Relaxed point defects in SnGeO4 (I41md)

Each is one defect in a periodic cell, named by the atoms that it adds and removes. Nearby atoms may have rearranged, and its site needn't be the most stable one. Unless it was free, the lattice is the bulk crystal's, which may come from another functional.

One interstitial Ge atom (Ge17O64Sn16, charge +3, atomic moments summing to 0.8 μB), loosely relaxed in r2SCAN:
97
Lattice="6.5062 -6.5062 6.0736 6.5062 6.5062 6.0736 -6.5062 -6.5062 6.0736" pbc="T T T"
O 0.315 -1.213 1.633
Sn -3.272 -3.278 3.071
O -1.248 -3.191 3.151
O 1.237 -3.229 3.169
O 1.796 0.058 3.2
O -0.083 -1.261 4.517
Ge -0.022 -3.249 4.574
O -3.236 -4.488 4.719
O 3.206 -2.025 4.687
Sn 3.23 0.001 4.678
O 3.253 2.027 4.687
O 3.276 -4.52 4.755
Sn 6.366 -6.42 6.027
O 1.242 -3.296 6.02
O -1.306 -3.238 6.008
O 5.228 -3.246 6.013
O 5.218 3.296 6.019
O -4.632 -6.438 6.085
Ge 3.243 -3.237 6.119
Sn 6.492 -0.011 6.137
O 4.439 -6.594 6.238
O 2.021 -6.416 6.238
O 1.976 0.025 6.247
O 4.484 -0.023 6.247
O 3.277 -4.523 7.544
O -3.226 -4.379 7.538
O 3.202 -1.972 7.53
O 3.257 1.973 7.531
Ge 3.23 -6.505 7.628
Sn 6.478 -3.258 7.64
Sn -0.024 -3.199 7.619
Ge 3.23 0.001 7.633
Sn 6.483 3.2 7.62
O 0.014 -7.709 7.744
Ge -4.354 -7.192 7.679
Ge -2.198 -5.817 7.68
O -0.362 -5.292 7.706
O 6.443 -5.303 7.745
O 6.52 -1.253 7.74
O -0.016 -1.222 7.74
O 6.474 1.222 7.74
O 4.487 -6.583 9.04
O 1.971 -6.429 9.039
O 1.951 0.023 9.048
O 4.509 -0.023 9.049
Sn 3.224 -3.226 9.144
Ge 6.49 -0.01 9.123
O 8.469 0.021 9.056
Ge 0.121 -6.579 9.237
Ge 6.337 -6.433 9.237
O -1.284 -3.277 9.242
O 1.201 -3.314 9.224
Sn 9.707 -3.126 9.201
Sn 9.765 3.128 9.201
O 1.223 -9.776 9.25
O -1.259 -9.673 9.254
O -1.844 -6.563 9.274
O 7.718 -3.338 9.253
O 5.236 -3.234 9.252
O -0.041 -1.263 10.549
O 6.548 -1.31 10.519
O 6.501 1.264 10.55
O 0.102 -7.812 10.624
O 0.037 -5.244 10.59
O 6.358 -5.199 10.624
Ge -0.024 -3.257 10.648
Sn 3.229 0.001 10.634
Ge -0.005 -9.75 10.656
O 3.196 -8.498 10.726
Sn 3.229 -6.505 10.694
O 3.262 -4.513 10.726
Ge 6.465 -3.261 10.657
Sn 9.735 0.001 10.66
O 3.188 -2.017 10.793
O 9.689 -1.984 10.83
O 1.266 -9.811 12.103
Ge 3.212 -9.661 12.132
O 1.259 -3.268 12.083
Ge 3.246 -3.349 12.132
O 7.738 -3.259 12.089
O 5.193 -3.201 12.102
Sn 6.601 -0.085 12.101
Sn 6.474 -6.494 12.21
Ge 9.723 -3.268 12.193
O 4.586 -0.065 12.159
O 1.992 -6.474 12.293
O 4.467 -6.536 12.291
O 3.196 -8.442 13.603
O 3.264 -4.569 13.603
O 3.178 -2.126 13.611
O 9.689 -1.982 13.617
Ge 3.23 -6.505 13.69
Sn 6.485 -3.247 13.713
O 6.445 -5.253 13.813
O 4.496 -6.527 15.131
Ge 6.476 -6.495 15.196
O 6.418 -5.195 16.592

One interstitial Sn atom (Ge16O64Sn17, charge +4), loosely relaxed in r2SCAN:
97
Lattice="6.5062 -6.5062 6.0736 6.5062 6.5062 6.0736 -6.5062 -6.5062 6.0736" pbc="T T T"
O 0.074 -1.269 1.66
O -1.263 -3.319 3.187
O 1.23 -3.265 3.167
O 1.784 -0.069 3.25
Ge 0.002 -3.314 4.537
O -0.18 -1.348 4.562
O -3.286 -4.464 4.746
O 3.227 -4.498 4.739
O 3.311 -1.991 4.656
Sn 3.243 0.042 4.67
O 3.225 2.059 4.674
O 1.284 -3.234 5.911
O 5.209 -3.282 6.027
O 5.211 3.199 6.001
Ge 3.308 -3.229 6.091
Sn 6.473 -0.036 6.14
O 1.996 -6.526 6.227
O 4.431 -6.468 6.235
O 1.961 -0.002 6.227
O -2.002 -6.281 6.345
O -1.327 -3.515 6.298
O 4.463 0.009 6.255
O 3.157 -4.504 7.548
O 3.13 -1.985 7.53
O 3.196 1.977 7.539
Ge 3.227 -6.505 7.617
Ge -1.693 -4.883 7.642
O -3.465 -4.486 7.568
Sn 0.326 -3.059 7.609
Ge 3.182 0.022 7.628
Sn 6.487 3.21 7.629
Sn -3.718 -6.773 7.662
O 0.082 -5.256 7.719
O 6.563 -5.333 7.726
Sn 6.459 -3.308 7.651
O 6.46 -1.288 7.738
O -0.093 -1.187 7.742
O 6.508 1.211 7.737
O -0.071 -7.739 7.762
O -2.049 -6.266 8.949
O 4.483 -6.52 9.033
O -1.334 -3.5 8.983
O 4.495 0.007 9.03
O 1.995 -6.543 9.068
O 8.439 -0.06 9.074
O 1.934 -0.017 9.062
Ge 6.476 -0.031 9.115
O -1.272 -9.784 9.238
Sn 3.229 -9.773 9.153
Ge 0.16 -6.609 9.206
Ge 6.37 -6.551 9.175
O 5.234 -3.318 9.246
Sn 3.269 -3.217 9.172
Sn 9.634 -3.068 9.223
Sn 9.741 3.148 9.181
O 1.213 -9.738 9.275
O 1.235 -3.25 9.331
O 7.679 -3.284 9.278
O -0.027 -5.273 10.545
O -0.174 -1.348 10.514
O 6.402 -1.332 10.532
Ge -0.063 -9.804 10.637
O -0.078 -7.808 10.582
O 6.382 -5.258 10.578
Sn 3.26 0.03 10.622
O 6.479 1.224 10.591
Sn 3.274 -6.501 10.699
O 3.216 -4.507 10.738
Ge -0.022 -3.311 10.688
Ge 6.438 -3.317 10.67
Sn 9.732 0.026 10.67
O 3.292 -8.507 10.759
O 3.312 -1.992 10.821
O 9.796 -1.968 10.841
O 1.191 -9.747 12.077
Ge 3.047 -9.65 12.138
O 1.254 -3.271 12.08
O 5.203 -3.291 12.11
O 7.739 -3.219 12.083
Sn 6.556 -0.158 12.124
O 1.862 -0.044 12.054
Sn 6.459 -6.479 12.19
Ge 3.233 -3.347 12.153
Ge 9.72 -3.265 12.199
Sn 12.884 -0.065 12.154
O 1.971 -6.543 12.26
O 4.455 -6.506 12.321
O 3.154 -8.472 13.595
O 3.181 -4.586 13.607
O 3.257 -2.156 13.601
O 9.752 -1.99 13.617
Ge 3.192 -6.489 13.689
Sn 6.494 -3.278 13.717
O 6.487 -5.264 13.818
O 4.463 -6.505 15.119
Ge 6.443 -6.478 15.218
O 6.42 -5.257 16.647

One interstitial Sn atom (Ge16O64Sn17, charge +2), loosely relaxed in r2SCAN:
97
Lattice="6.5062 -6.5062 6.0736 6.5062 6.5062 6.0736 -6.5062 -6.5062 6.0736" pbc="T T T"
O 0.196 -1.209 1.641
Sn -3.271 -3.276 3.065
O -1.25 -3.225 3.145
O 1.244 -3.19 3.167
O 1.664 0.064 3.425
O -0.185 -1.283 4.54
Ge -0.024 -3.243 4.57
O -3.233 -4.474 4.702
O 3.232 -2.031 4.676
Sn 3.24 0.005 4.699
O 3.259 2.035 4.69
O 3.256 -4.526 4.757
Sn 6.329 -6.44 6.012
O 1.247 -3.277 6.018
O 5.228 -3.261 6.018
O -1.294 -3.246 5.999
O 5.216 3.285 6.019
Ge 3.244 -3.234 6.112
Sn 6.498 -0.01 6.142
O 4.412 -6.561 6.235
O 2.008 -6.428 6.235
O 1.976 0.017 6.261
O 4.491 -0.011 6.262
O 3.255 -4.52 7.544
O -3.167 -4.312 7.518
O 3.216 -1.97 7.525
O 3.25 1.977 7.527
Ge 3.211 -6.499 7.624
Sn 6.491 -3.267 7.637
Sn -0.029 -3.21 7.619
Ge 3.226 0.003 7.635
Sn 6.483 3.211 7.618
O 0.003 -7.708 7.744
Sn -4.299 -7.11 7.711
Ge -2.205 -5.841 7.705
O -0.352 -5.294 7.706
O 6.491 -5.312 7.745
O 6.514 -1.258 7.739
O -0.034 -1.228 7.738
O 6.502 1.229 7.739
O 4.461 -6.553 9.034
O 1.967 -6.439 9.04
O 1.949 0.013 9.034
O 4.519 -0.01 9.035
Sn 3.228 -3.216 9.142
Ge 6.5 -0.009 9.119
O 8.461 -0.005 9.059
O 1.226 -9.78 9.245
O -1.276 -3.294 9.249
O 1.207 -3.294 9.219
O 5.239 -3.241 9.237
Sn 9.718 -3.121 9.197
Sn 9.774 3.091 9.19
O -1.252 -9.678 9.258
Ge 0.123 -6.577 9.253
Ge 6.301 -6.439 9.261
O 7.724 -3.343 9.257
O -1.757 -6.5 9.37
O -0.096 -1.279 10.531
O 6.548 -1.314 10.516
O 6.543 1.274 10.535
O 0.129 -7.824 10.638
O 0.107 -5.226 10.616
O 6.265 -5.187 10.646
Ge -0.018 -3.259 10.649
Sn 3.238 0.008 10.61
Ge 0 -9.761 10.656
O 3.208 -8.493 10.717
Sn 3.227 -6.506 10.703
O 3.245 -4.518 10.715
Ge 6.463 -3.269 10.654
Sn 9.72 -0.002 10.655
O 3.221 -2.021 10.791
O 9.699 -1.983 10.829
O 1.792 0.076 11.981
O 1.273 -9.81 12.099
Ge 3.231 -9.656 12.125
Ge 3.259 -3.376 12.131
O 7.744 -3.262 12.087
O 1.263 -3.239 12.084
O 5.207 -3.217 12.092
Sn 6.594 -0.075 12.096
O 4.614 0.009 12.101
Sn 6.473 -6.499 12.211
Ge 9.724 -3.267 12.189
O 1.989 -6.504 12.289
O 4.466 -6.536 12.292
O 3.2 -8.423 13.606
O 3.245 -4.631 13.605
O 3.267 -2.25 13.587
O 9.695 -1.975 13.616
Ge 3.229 -6.521 13.689
Sn 6.483 -3.244 13.711
O 6.444 -5.253 13.811
O 4.489 -6.527 15.135
Ge 6.463 -6.499 15.192
O 6.37 -5.195 16.578

One interstitial Sn atom (Ge16O64Sn17, charge +3, atomic moments summing to 0.8 μB), loosely relaxed in r2SCAN:
97
Lattice="6.5062 -6.5062 6.0736 6.5062 6.5062 6.0736 -6.5062 -6.5062 6.0736" pbc="T T T"
O 0.184 -1.215 1.639
Sn -3.27 -3.278 3.067
O 1.253 -3.174 3.149
O -1.246 -3.224 3.157
O 1.723 0.116 3.345
O -0.141 -1.268 4.528
Ge -0.021 -3.24 4.571
O -3.23 -4.48 4.714
O 3.235 -2.026 4.667
Sn 3.232 0.006 4.705
O 3.259 2.032 4.692
O 3.25 -4.528 4.765
Sn 6.327 -6.428 6.014
O -1.304 -3.267 6.022
O 1.247 -3.264 6.006
O 5.227 -3.263 6.016
O 5.218 3.276 6.012
O -1.927 -6.522 6.1
Ge 3.25 -3.229 6.113
Sn 6.493 -0.013 6.144
O 4.415 -6.561 6.235
O 2.007 -6.436 6.236
O 1.97 0.02 6.259
O 4.488 -0.013 6.258
O 3.244 -4.515 7.545
O -3.255 -4.377 7.537
O 3.208 -1.967 7.527
O 3.254 1.975 7.531
Ge 3.214 -6.498 7.622
Sn 6.481 -3.262 7.639
Sn 0.002 -3.177 7.617
Ge 3.223 0.004 7.636
Sn 6.468 3.196 7.618
O 0 -7.707 7.745
Sn -4.318 -7.195 7.698
Ge -2.11 -5.718 7.69
O -0.3 -5.276 7.701
O 6.473 -5.307 7.741
O 6.505 -1.259 7.739
O -0.033 -1.214 7.74
O 6.499 1.224 7.74
O 4.461 -6.552 9.038
O 1.969 -6.447 9.044
O 1.946 0.016 9.041
O 4.514 -0.01 9.041
Sn 3.23 -3.214 9.146
Ge 6.494 -0.012 9.118
O 8.46 -0.012 9.058
Ge 0.133 -6.594 9.249
Ge 6.3 -6.428 9.248
O -1.284 -3.315 9.225
O 1.206 -3.288 9.234
O 5.236 -3.25 9.242
Sn 9.708 -3.116 9.213
Sn 9.782 3.074 9.198
O 1.228 -9.768 9.251
O -1.248 -9.693 9.259
O -1.835 -6.521 9.277
O 7.719 -3.33 9.256
O -0.087 -1.273 10.537
O 6.52 -1.317 10.515
O 6.526 1.265 10.545
O 0.081 -7.82 10.629
O 0.06 -5.244 10.597
O 6.303 -5.193 10.635
Ge -0.025 -3.253 10.648
Sn 3.235 0.008 10.612
Ge -0.004 -9.763 10.654
O 3.213 -8.495 10.717
Sn 3.228 -6.508 10.704
O 3.239 -4.519 10.716
Ge 6.465 -3.272 10.653
Sn 9.721 -0.004 10.658
O 3.228 -2.015 10.804
O 9.705 -1.983 10.836
O 1.819 0.104 12.031
O 1.267 -9.802 12.098
Ge 3.213 -9.655 12.121
Ge 3.275 -3.383 12.13
O 7.744 -3.253 12.088
O 1.271 -3.223 12.097
O 5.214 -3.235 12.091
Sn 6.6 -0.098 12.089
Sn 6.469 -6.49 12.213
Ge 9.72 -3.267 12.194
O 1.986 -6.513 12.288
O 4.464 -6.541 12.294
O 3.202 -8.453 13.604
O 3.239 -4.621 13.601
O 3.356 -2.224 13.599
O 9.706 -1.978 13.619
Ge 3.225 -6.526 13.689
Sn 6.49 -3.248 13.714
O 6.444 -5.249 13.813
O 4.485 -6.525 15.132
Ge 6.465 -6.492 15.194
O 6.39 -5.196 16.583

O in place of one Ge atom (Ge15O65Sn16, charge -2), loosely relaxed in r2SCAN:
96
Lattice="6.5062 -6.5062 6.0736 6.5062 6.5062 6.0736 -6.5062 -6.5062 6.0736" pbc="T T T"
Sn -0.002 -0.062 0.155
O 0.041 -1.309 1.609
O 2.215 -0.212 2.928
Sn 3.236 -3.228 3.08
O -1.25 -3.316 3.198
O 1.248 -3.333 3.2
Ge 0.001 -3.213 4.607
O 0.004 -1.42 4.643
Sn 3.296 -0.033 4.567
O -3.269 -4.501 4.692
O 3.278 -4.504 4.69
O 3.282 -2.046 4.738
O 3.224 1.996 4.677
O 5.237 -3.288 6.041
O 5.217 3.189 6.003
Sn 0.012 -6.475 6.134
O 1.29 -3.36 6.058
Ge -3.238 -3.284 6.117
O -1.295 -3.35 6.063
Ge 3.234 -3.286 6.114
Sn -0.001 -0.083 6.053
Sn 6.522 0.044 6.108
Ge 3.253 3.219 6.093
O -2.003 -6.515 6.201
O 2.022 -6.499 6.218
O 4.489 -6.477 6.224
O -4.488 -6.436 6.245
O 2.013 0.041 6.177
O 4.499 -0.001 6.215
O 3.226 -1.967 7.527
O 3.238 1.964 7.542
Ge -3.188 -6.545 7.624
Ge 3.233 -6.528 7.637
O -3.247 -4.528 7.559
O 3.251 -4.513 7.554
Sn 0 -3.27 7.649
Sn 6.502 -3.167 7.645
Ge 3.241 0.009 7.605
O 0.019 -7.782 7.703
O 0.005 -5.274 7.746
O 0.009 -1.261 7.747
O 6.53 -1.179 7.73
O 6.501 1.266 7.732
Sn 6.504 3.286 7.654
O 6.237 -5.176 7.958
O 4.37 -6.629 9.002
O 1.971 -0.006 9.044
O -1.849 -6.542 9.063
Ge 0.022 -6.547 9.146
O 1.892 -6.532 9.076
Ge -0.004 -0.021 9.148
O 4.514 -0.002 9.057
O 8.497 0.009 9.056
Ge 6.501 0.059 9.14
Sn 3.266 -9.734 9.158
O 6.892 -5.592 9.228
Sn 3.248 -3.235 9.155
Sn 9.756 -3.249 9.157
O -1.239 -9.787 9.259
O 1.238 -9.796 9.262
O -1.245 -3.256 9.263
O 1.238 -3.267 9.262
O 7.737 -3.164 9.262
O 5.246 -3.047 9.251
O 6.225 -5.084 10.495
O 0.007 -7.817 10.616
Sn 3.285 -6.524 10.64
O -0.006 -5.236 10.57
O 0.007 -1.288 10.588
O 6.533 -1.219 10.586
O 6.5 1.274 10.583
Ge -0.001 -9.796 10.674
Ge -0.001 -3.262 10.669
Ge 6.482 -3.127 10.662
Sn 3.219 0.004 10.675
Sn 9.781 -0.001 10.676
O 3.224 -8.545 10.811
O 3.283 -4.495 10.752
O 3.206 -2.005 10.784
O 9.76 -2.016 10.777
O 1.269 -9.808 12.121
O 1.279 -3.34 12.078
O 7.767 -3.275 12.069
O 5.229 -3.231 12.085
Ge 3.238 -3.285 12.165
O 2.029 -6.492 12.271
O 4.496 -6.498 12.287
O 3.244 -8.486 13.612
O 3.272 -4.543 13.617
O 3.306 -2.033 13.56
O 9.706 -2.028 13.569
Ge 3.255 -6.498 13.683
Sn 6.506 -3.288 13.704
O 6.502 -5.303 13.774
O 4.532 -6.53 15.123
O 6.504 -5.27 16.692

O in place of one Ge atom (Ge15O65Sn16, charge -4), loosely relaxed in r2SCAN:
96
Lattice="6.5062 -6.5062 6.0736 6.5062 6.5062 6.0736 -6.5062 -6.5062 6.0736" pbc="T T T"
Sn 0.008 -0.005 0.196
O 0.007 -1.343 1.578
O 2.153 -0.136 2.886
Sn -3.245 -3.249 3.066
Sn 3.224 -3.236 3.068
O 1.24 -3.398 3.18
Ge -0.017 -3.319 4.601
Sn 3.181 -0.005 4.553
O -3.295 -4.511 4.675
O 3.297 -4.507 4.675
O 3.197 -2.033 4.705
O -0.075 -1.578 4.713
O 3.261 2.009 4.695
O 5.215 -3.163 5.97
Sn 0.038 -0.108 5.995
O 5.213 3.191 5.984
O -1.329 -3.452 6.078
O 1.301 -3.428 6.067
Ge -3.26 -3.279 6.097
Ge 3.247 -3.27 6.094
Ge 3.25 3.244 6.09
O -4.46 -6.504 6.197
O -1.998 -6.518 6.2
Sn 0.011 -6.492 6.151
O 2.017 -6.499 6.209
O 4.471 -6.54 6.193
O 4.502 -0.023 6.175
O 2.052 -0.038 6.255
O -3.282 -4.527 7.533
O 3.28 -4.521 7.518
O 3.24 -1.991 7.531
O 3.249 1.962 7.522
Ge -3.225 -6.535 7.614
Ge 3.261 -6.517 7.625
O 6.452 -5.151 7.628
Sn -0.012 -3.258 7.63
Sn 6.493 -3.263 7.62
Ge 3.281 -0.019 7.601
Sn 6.499 3.276 7.633
O 0.036 -7.77 7.726
O -0.002 -5.267 7.747
O 0.015 -1.256 7.735
O 6.55 -1.229 7.713
O 6.507 1.239 7.698
O 4.407 -6.539 8.987
O 1.994 0.001 9.036
O 4.539 -0.008 9.045
O 8.501 0.014 9.037
O -1.88 -6.529 9.071
Ge 0.009 -6.526 9.144
O 1.907 -6.503 9.07
Sn 3.259 -3.28 9.14
Sn 9.724 -3.282 9.147
Ge 0.009 -0.006 9.132
Ge 6.523 0.026 9.103
O -1.253 -9.76 9.233
O 1.237 -9.787 9.227
O -1.258 -3.253 9.249
O 1.238 -3.276 9.245
O 5.236 -3.021 9.222
O 5.246 3.098 9.242
O 7.718 -3.191 9.278
O 7.1 -5.672 10.332
Ge -0.003 -9.792 10.646
O 0.026 -7.806 10.568
Sn 3.321 -6.519 10.623
O 0 -5.228 10.57
O 0.009 -1.265 10.578
O 6.55 -1.199 10.566
O 6.503 1.241 10.572
Ge -0.006 -3.237 10.658
Ge 6.463 -3.078 10.661
O 3.182 -2.01 10.741
O 9.754 -2.017 10.749
Sn 3.233 -0.008 10.662
Sn 9.784 -0.006 10.663
O 3.275 -8.546 10.773
O 3.287 -4.488 10.774
O 6.017 -4.821 10.924
O 1.284 -9.703 12.055
O 1.281 -3.344 12.06
O 7.787 -3.181 12.091
O 5.174 -2.971 12.137
Sn 0.013 -6.512 12.154
O 2.037 -6.502 12.249
Ge 3.24 -3.246 12.161
O 4.507 -6.565 12.285
O 3.237 -8.495 13.611
O 3.295 -4.545 13.595
O 3.227 -2.022 13.578
O 9.736 -2.015 13.582
Ge 3.271 -6.512 13.66
Sn 6.489 -3.293 13.679
O 6.502 -5.309 13.753
O 4.528 -6.527 15.108
O 6.499 -5.251 16.644

O in place of one Ge atom (Ge15O65Sn16, charge -1, atomic moments summing to 0.9 μB), loosely relaxed in r2SCAN:
96
Lattice="6.5062 -6.5062 6.0736 6.5062 6.5062 6.0736 -6.5062 -6.5062 6.0736" pbc="T T T"
O 0.01 -1.286 1.6
O 2.177 -0.089 2.943
Sn 3.242 -3.23 3.084
Sn 3.264 3.263 3.082
O -1.248 -3.308 3.197
O 1.249 -3.296 3.198
Ge 0 -3.205 4.609
O -0.007 -1.415 4.647
Sn 3.291 -0.019 4.586
O -3.274 -4.496 4.695
O 3.266 -4.493 4.696
O 3.293 -2.033 4.734
O 3.228 2.006 4.683
O 5.223 3.194 6.003
Sn 0.006 -6.468 6.141
Ge -3.224 -3.278 6.117
O -1.291 -3.345 6.067
O 1.29 -3.334 6.063
Ge 3.225 -3.277 6.118
O 5.245 -3.319 6.058
Sn 0.001 -0.141 6.101
Sn 6.516 0.049 6.108
Ge 3.27 3.23 6.092
O -2.007 -6.502 6.203
O 2.015 -6.508 6.214
O 4.494 -6.454 6.231
O -4.494 -6.45 6.237
O 2.011 0.024 6.191
O 4.499 0.014 6.223
Sn 6.504 6.393 6.168
O 3.236 -4.511 7.549
O 3.255 -1.964 7.538
O 3.228 1.971 7.539
Ge -3.203 -6.522 7.619
Ge 3.217 -6.527 7.634
O -3.247 -4.52 7.554
Sn 6.508 -3.126 7.645
Ge 3.246 0.015 7.613
O -0.009 -7.792 7.696
Sn 0.003 -3.289 7.653
O 6.516 -1.157 7.745
O 6.512 1.288 7.726
Sn 6.506 3.307 7.654
O 0.001 -5.286 7.756
O 0 -1.28 7.773
O 6.423 -5.2 7.998
O 4.345 -6.563 9.007
O 1.973 -0.009 9.048
Ge 0.004 -6.565 9.146
O 1.872 -6.559 9.074
O -1.881 -6.544 9.065
Ge -0.001 -0.02 9.146
O 4.52 0.023 9.06
O 8.498 0.021 9.057
Ge 6.506 0.097 9.138
Sn 3.265 -9.736 9.158
O 6.627 -5.882 9.208
Sn 3.246 -3.244 9.155
O -1.237 -9.803 9.258
O 1.237 -9.793 9.26
O -1.239 -3.276 9.264
O 1.241 -3.273 9.266
O 7.744 -3.196 9.257
O 5.264 -3.128 9.252
O 6.408 -5.148 10.427
O -0.012 -7.824 10.623
Sn 3.248 -6.526 10.644
O -0.005 -5.244 10.568
O 0 -1.302 10.563
O 6.52 -1.196 10.573
O 6.512 1.29 10.588
Ge -0.001 -9.798 10.671
Ge 0.001 -3.279 10.667
Ge 6.503 -3.056 10.653
Sn 3.227 0.009 10.675
Sn 9.782 0.01 10.677
O 3.227 -8.542 10.809
O 3.275 -4.496 10.758
O 3.24 -2.004 10.777
O 9.765 -2.006 10.774
O 1.264 -9.813 12.13
O 1.28 -3.314 12.078
O 5.251 -3.272 12.052
O 7.762 -3.27 12.052
Ge 3.232 -3.275 12.164
O 2.022 -6.496 12.283
O 4.499 -6.482 12.275
O 3.248 -8.477 13.613
O 3.273 -4.531 13.612
O 3.304 -2.013 13.571
O 9.716 -2.02 13.571
Ge 3.261 -6.489 13.684
Sn 6.507 -3.296 13.7
O 6.511 -5.314 13.767
O 4.535 -6.512 15.124
O 6.511 -5.278 16.69

O in place of one Ge atom (Ge15O65Sn16, charge -3, atomic moments summing to 0.9 μB), loosely relaxed in r2SCAN:
96
Lattice="6.5062 -6.5062 6.0736 6.5062 6.5062 6.0736 -6.5062 -6.5062 6.0736" pbc="T T T"
Sn 0.01 -0.002 0.211
O -0.058 -1.341 1.584
O 2.206 -0.298 2.857
Sn -3.247 -3.254 3.072
Sn 3.22 -3.22 3.064
O -1.258 -3.37 3.188
O 1.231 -3.322 3.19
Sn 3.215 -0.028 4.533
Ge -0.019 -3.232 4.605
O -3.3 -4.512 4.683
O 3.257 -4.498 4.673
O 3.24 -2.037 4.717
O -0.086 -1.451 4.682
O 3.2 1.997 4.679
O 5.215 -3.206 5.993
O 5.205 3.15 5.987
Sn 0.015 -6.466 6.137
O -1.317 -3.396 6.072
Ge -3.266 -3.28 6.101
O 1.281 -3.344 6.057
Ge 3.247 -3.272 6.095
Sn -0.021 -0.148 6.117
Sn 6.491 -0.004 6.09
Ge 3.256 3.24 6.088
O -4.456 -6.542 6.193
O -1.99 -6.493 6.184
O 2.015 -6.522 6.212
O 4.471 -6.491 6.205
O 1.996 -0.008 6.2
O 4.47 0.002 6.178
O -3.291 -4.53 7.542
O 3.236 -4.51 7.517
O 3.241 -1.974 7.532
O 3.217 1.961 7.521
Ge -3.198 -6.545 7.587
Ge 3.258 -6.524 7.628
Sn -0.012 -3.277 7.646
Sn 6.505 -3.255 7.625
Ge 3.239 -0.007 7.588
Sn 6.493 3.277 7.636
O -0.011 -7.771 7.704
O 0.023 -5.27 7.744
O 6.547 -5.155 7.669
O 6.485 -1.223 7.724
O 6.509 1.248 7.705
O -0.017 -1.276 7.796
O 4.386 -6.494 9.004
O 1.973 -0.01 9.035
O 4.515 0.015 9.034
O -1.869 -6.493 9.057
Ge 0.005 -6.534 9.142
O 1.889 -6.546 9.061
Sn 3.254 -3.277 9.14
Sn 9.731 -3.261 9.147
Ge 6.501 0.044 9.113
O 8.48 -0.01 9.052
O -1.255 -9.781 9.241
O 1.235 -9.774 9.239
O -1.258 -3.277 9.26
O 1.236 -3.265 9.259
O 5.253 -3.155 9.256
O 7.726 -3.094 9.283
O 7.351 -5.536 10.043
O -0.012 -7.81 10.575
Sn 3.269 -6.536 10.626
O 0.012 -5.238 10.572
O -0.011 -1.27 10.602
O 6.476 -1.194 10.574
O 6.516 1.271 10.568
Ge -0.01 -9.787 10.656
Ge -0.009 -3.244 10.667
Ge 6.473 -3.059 10.666
O 3.239 -2.024 10.745
Sn 3.23 -0.014 10.653
Sn 9.78 0.001 10.672
O 3.279 -8.548 10.778
O 6.334 -5.012 10.822
O 3.28 -4.508 10.763
O 9.782 -2.016 10.763
O 1.282 -9.691 12.061
O 1.28 -3.327 12.065
O 5.22 -3.179 12.09
O 7.777 -3.178 12.085
Ge 3.233 -3.281 12.152
O 2.007 -6.525 12.261
O 4.474 -6.503 12.29
O 3.331 -2.053 13.538
O 3.25 -8.489 13.607
O 3.244 -4.554 13.608
O 9.744 -2.02 13.584
Ge 3.236 -6.503 13.675
Sn 6.496 -3.285 13.697
O 6.497 -5.31 13.789
O 4.514 -6.517 15.117
Ge 6.496 -6.511 15.254
O 6.506 -5.248 16.67

O in place of one Ge atom (Ge15O65Sn16, charge +1, atomic moments summing to 0.8 μB), loosely relaxed in r2SCAN:
96
Lattice="6.5062 -6.5062 6.0736 6.5062 6.5062 6.0736 -6.5062 -6.5062 6.0736" pbc="T T T"
O -0.132 -1.314 1.54
O 0.554 0.365 2.763
O 1.972 0.161 2.901
Sn 3.252 -3.25 3.081
Sn 3.258 3.259 3.086
O -1.239 -3.279 3.204
O 1.239 -3.253 3.197
Ge -0.016 -3.343 4.608
Sn 3.297 0.015 4.648
O -3.272 -4.504 4.697
O 3.239 -4.48 4.705
O 3.25 -1.996 4.701
O 0.066 -1.449 4.662
O 3.214 2.018 4.714
O -1.282 -3.341 6.049
O 1.274 -3.276 6.041
O 5.225 3.242 6.026
Ge -3.236 -3.266 6.104
Ge 3.246 -3.253 6.114
O 5.242 -3.319 6.059
Sn -0.019 -0.048 6.141
Sn 6.521 -0.003 6.119
Sn 6.499 6.446 6.082
O -4.489 -6.524 6.2
O -1.981 -6.511 6.155
Sn 0.024 -6.513 6.152
O 2.021 -6.517 6.231
O 4.503 -6.449 6.221
O 2 -0.007 6.197
O 4.504 0.01 6.251
Ge -3.185 -6.495 7.525
O -3.249 -4.531 7.53
O 3.208 -4.516 7.531
O 3.255 -1.976 7.539
O 3.232 1.982 7.539
Ge 3.246 -6.518 7.64
Ge 3.245 0.004 7.629
Sn -0.012 -3.275 7.664
Sn 6.52 -3.197 7.663
O 6.518 -1.221 7.748
O 6.517 1.231 7.741
Sn 6.51 3.218 7.653
O -0.072 -7.761 7.756
O -0.046 -5.286 7.762
O 6.78 -5.311 7.764
O -0.007 -1.266 7.758
O -2.089 -6.517 9.036
O 4.417 -6.442 9.016
O 1.971 -0.01 9.04
O 1.901 -6.536 9.075
O 4.532 0.005 9.051
Ge 6.516 0.016 9.138
O 8.493 -0.002 9.062
Sn 3.252 -9.751 9.165
Ge 0.039 -6.531 9.158
Sn 3.256 -3.273 9.158
O -1.245 -9.79 9.273
O 1.236 -9.751 9.278
O -1.252 -3.27 9.272
O 1.237 -3.284 9.266
O 7.745 -3.278 9.287
O 5.28 -3.238 9.251
O -0.002 -1.295 10.548
O -0.061 -7.797 10.594
Sn 3.263 -6.505 10.646
O -0.056 -5.253 10.579
O 6.509 -1.244 10.573
Sn 3.242 -0.006 10.64
O 6.529 1.251 10.587
Ge -0.004 -9.781 10.673
Ge -0.005 -3.27 10.664
Ge 6.51 -3.123 10.688
Sn 9.774 0.012 10.68
O 3.265 -8.529 10.791
O 6.314 -5.026 10.847
O 3.247 -4.489 10.785
O 3.252 -2.016 10.769
O 9.771 -2.003 10.775
O 1.258 -9.781 12.113
O 1.26 -3.288 12.089
O 5.224 -3.221 12.108
O 7.782 -3.14 12.124
Ge 3.217 -3.258 12.174
Ge 9.742 -3.231 12.189
O 2.019 -6.51 12.28
O 4.488 -6.523 12.286
O 3.246 -8.497 13.613
O 3.252 -4.519 13.609
O 3.232 -1.967 13.606
O 9.764 -1.984 13.618
Ge 3.249 -6.51 13.69
Sn 6.514 -3.275 13.733
O 6.509 -5.282 13.814
O 4.524 -6.504 15.124
Ge 6.494 -6.516 15.21
O 6.517 -5.254 16.657
